Relaxed crystal structures

Bi4Te3S3 (R-3m), relaxed in r2SCAN+rVV10:
{"group": "R-3m", "cell": {"a": 4.197, "c": 119.309}, "sites": [["Bi", "6c", 0, 0, 0.0222], ["Bi", "6c", 0, 0, 0.7186], ["Bi", "6c", 0, 0, 0.7754], ["Bi", "6c", 0, 0, 0.4716], ["Te", "6c", 0, 0, 0.0671], ["Te", "6c", 0, 0, 0.427], ["Te", "6c", 0, 0, 0.82], ["S", "6c", 0, 0, 0.6778], ["S", "6c", 0, 0, 0.3705], ["S", "6c", 0, 0, 0.1235]]}

Bi4As2S3 (R-3m), relaxed in r2SCAN+rVV10:
{"group": "R-3m", "cell": {"a": 4.052, "c": 53.13}, "sites": [["Bi", "6c", 0, 0, 0.7008], ["Bi", "6c", 0, 0, 0.1119], ["As", "6c", 0, 0, 0.8066], ["S", "3a", 0, 0, 0], ["S", "6c", 0, 0, 0.3944]]}

Bi4SeS5 (R-3m), relaxed in r2SCAN+rVV10:
{"group": "R-3m", "cell": {"a": 4.041, "c": 56.543}, "sites": [["Bi", "6c", 0, 0, 0.6995], ["Bi", "6c", 0, 0, 0.7983], ["Se", "3b", 0, 0, 0.5], ["S", "3a", 0, 0, 0], ["S", "6c", 0, 0, 0.3912], ["S", "6c", 0, 0, 0.1066]]}
